Relaxed structures: Cmcm TlI(111) on Fd-3m Ge(111)

2 cells of TlI(111) on 7 of Ge(111), with [1-10] along [1-21]; the film is strained by +4.0% and +0.9% in the plane and −0.7% along its normal. The learned potential PET-MAD placed the film on the substrate, for up to three pairs of terminations. DFT then relaxed up to 6 Å on each side of the interface, with the rest of the substrate held and the rest of the film rigid, and the same atoms of each slab alone.

The interface (98 Ge, 7 H, 24 I and 24 Tl atoms), relaxed in r2SCAN+rVV10:
153
Lattice="0 6.9296 0 -14.0028 -3.4648 0 0 0 56" pbc="T T F"
H -11.992 -2.309 7.041
H -13.992 1.156 7.041
H -9.992 1.156 7.041
H -5.991 1.156 7.041
H -1.99 1.156 7.041
H -7.991 4.621 7.041
H -3.99 4.621 7.041
Ge -11.994 -2.308 8.582
Ge -13.994 1.157 8.582
Ge -9.993 1.157 8.582
Ge -5.992 1.157 8.582
Ge -1.992 1.157 8.582
Ge -7.993 4.622 8.582
Ge -3.992 4.622 8.582
Ge -13.995 -1.153 9.362
Ge -9.994 -1.153 9.362
Ge -5.993 -1.153 9.362
Ge -11.994 2.312 9.362
Ge -7.994 2.312 9.362
Ge -3.993 2.312 9.362
Ge -1.992 5.776 9.362
Ge -13.995 -1.154 11.806
Ge -9.995 -1.154 11.806
Ge -5.994 -1.154 11.806
Ge -11.995 2.311 11.806
Ge -7.994 2.311 11.806
Ge -3.993 2.31 11.806
Ge -1.993 5.775 11.806
Ge -11.995 0 12.629
Ge -7.995 0.001 12.629
Ge -3.994 0 12.629
Ge -13.996 3.465 12.629
Ge -9.995 3.465 12.629
Ge -5.994 3.465 12.629
Ge -1.994 3.465 12.629
Ge -12.002 0 15.078
Ge -8.002 0 15.078
Ge -4.001 0 15.078
Ge 0 0 15.078
Ge -10.002 3.465 15.078
Ge -6.001 3.465 15.078
Ge -2 3.465 15.078
Ge -12.002 -2.31 15.894
Ge -10.002 1.155 15.894
Ge -6.001 1.155 15.894
Ge -2 1.155 15.894
Ge -8.002 4.62 15.894
Ge -4.001 4.62 15.894
Ge 0 4.62 15.894
Ge -12.002 -2.31 18.344
Ge -10.002 1.155 18.344
Ge -6.001 1.155 18.344
Ge -2 1.155 18.344
Ge -8.002 4.62 18.344
Ge -4.001 4.62 18.344
Ge 0 4.62 18.344
Ge -10.002 -1.155 19.161
Ge -6.001 -1.155 19.161
Ge -12.002 2.31 19.161
Ge -8.002 2.31 19.161
Ge -4.001 2.31 19.161
Ge 0 2.31 19.161
Ge -2 5.775 19.161
Ge -10.002 -1.155 21.611
Ge -6.001 -1.155 21.611
Ge -12.002 2.31 21.611
Ge -8.002 2.31 21.611
Ge -4.001 2.31 21.611
Ge 0 2.31 21.611
Ge -2 5.775 21.611
Ge -12.002 0 22.428
Ge -8.002 0 22.428
Ge -4.001 0 22.428
Ge 0 0 22.428
Ge -10.002 3.465 22.428
Ge -6.001 3.465 22.428
Ge -2 3.465 22.428
Ge -12.011 -0.009 24.869
Ge -8 0.002 24.881
Ge -3.985 0.004 24.892
Ge -0.015 0.01 24.892
Ge -2.003 3.443 24.876
Ge -10.005 3.463 24.885
Ge -6.001 3.47 24.88
Ge -12.005 -2.312 25.706
Ge -10.012 1.144 25.695
Ge -5.998 1.16 25.7
Ge -8.004 4.624 25.717
Ge -3.992 4.614 25.681
Ge -0.012 4.618 25.665
Ge -2.004 1.157 25.775
Ge -3.907 4.534 28.127
Ge -0.096 4.573 28.11
Ge -12.035 -2.196 28.159
Ge -10.042 1.051 28.158
Ge -5.881 1.237 28.165
Ge -8.102 4.701 28.195
Ge -2.027 1.201 28.267
Ge -5.938 -1.156 28.732
Ge -12.064 2.337 28.718
Ge -8.022 2.307 28.756
Ge -2.013 5.801 29.037
Ge -0.026 2.341 29.146
Ge -10.07 -1.161 29.267
Ge -3.98 2.349 29.279
I -5.519 -1.108 31.401
I -12.221 2.219 31.41
I -8.168 2.297 31.449
Tl -1.579 4.693 31.693
Tl -12.786 -1.329 31.83
Tl -8.95 -1.118 32.068
Tl -4.786 2.327 32.265
I -1.798 0.906 32.576
Tl -0.105 3.339 34.91
Tl -6.953 4.886 34.911
I -10.631 -0.627 35.045
I -3.555 4.51 34.952
I -6.484 1.177 35.571
I -13.364 3.025 35.684
Tl -2.816 0.726 35.77
Tl -9.903 2.44 35.815
Tl -11.303 -1.88 38.092
Tl -4.301 3.317 38.092
I -0.734 2.81 38.185
I -7.736 4.543 38.185
I -3.609 -0.439 38.932
I -10.611 1.294 38.932
Tl -7.04 0.785 39.025
Tl -0.038 5.982 39.025
Tl -1.449 1.681 41.399
Tl -8.45 3.413 41.399
I -11.884 -2.29 41.492
I -4.883 2.907 41.492
I -7.758 -0.342 42.239
I -0.757 4.855 42.239
Tl -4.187 -0.851 42.331
Tl -11.188 0.882 42.331
Tl -5.723 1.735 44.718
Tl -12.724 3.467 44.718
I -2.131 1.215 44.836
I -9.133 2.947 44.836
I -11.995 -0.277 45.554
I -4.994 4.92 45.554
Tl -8.416 -0.808 45.719
Tl -1.414 4.39 45.719
Tl -2.785 0.249 48.006
Tl -9.787 1.981 48.006
I -6.278 1.297 48.09
I -13.279 3.03 48.09
Tl -12.645 -0.717 48.829
Tl -5.644 4.48 48.829
I -9.155 -1.863 48.87
I -2.154 3.335 48.87

The strained slab of Cmcm TlI(111) alone (24 I and 24 Tl atoms), relaxed in r2SCAN+rVV10:
48
Lattice="0 6.9296 0 -14.0028 -3.4648 0 0 0 30.72" pbc="T T F"
I -6.334 -0.85 6.749
I -13.335 0.884 6.748
Tl -9.794 -0.319 6.792
Tl -2.792 4.879 6.792
I -2.187 1.129 7.503
I -9.189 2.86 7.503
Tl -12.656 -2.991 7.616
Tl -5.655 2.204 7.616
Tl -0.032 3.244 9.865
Tl -7.034 4.974 9.865
I -10.445 -0.751 10.017
I -3.444 4.448 10.018
I -6.322 1.224 10.746
I -13.323 2.958 10.747
Tl -2.74 0.706 10.858
Tl -9.742 2.437 10.857
Tl -11.287 -1.888 13.244
Tl -4.285 3.309 13.244
I -0.718 2.803 13.336
I -7.719 4.535 13.336
I -3.593 -0.446 14.083
I -10.595 1.286 14.083
Tl -7.024 0.777 14.176
Tl -0.022 5.975 14.176
I -11.868 -2.298 16.643
Tl -1.432 1.673 16.55
I -4.867 2.899 16.643
Tl -8.434 3.406 16.55
I -7.742 -0.35 17.39
I -0.74 4.848 17.39
Tl -4.171 -0.858 17.483
Tl -11.172 0.874 17.483
Tl -5.707 1.727 19.869
Tl -12.708 3.46 19.869
I -2.115 1.207 19.987
I -9.117 2.939 19.987
I -11.979 -0.284 20.706
I -4.977 4.913 20.706
Tl -8.4 -0.815 20.87
Tl -1.398 4.382 20.87
Tl -2.769 0.241 23.158
I -6.262 1.29 23.241
Tl -9.771 1.973 23.158
I -13.263 3.022 23.241
I -9.139 -1.87 24.021
Tl -12.629 -0.725 23.98
I -2.138 3.327 24.021
Tl -5.628 4.472 23.98
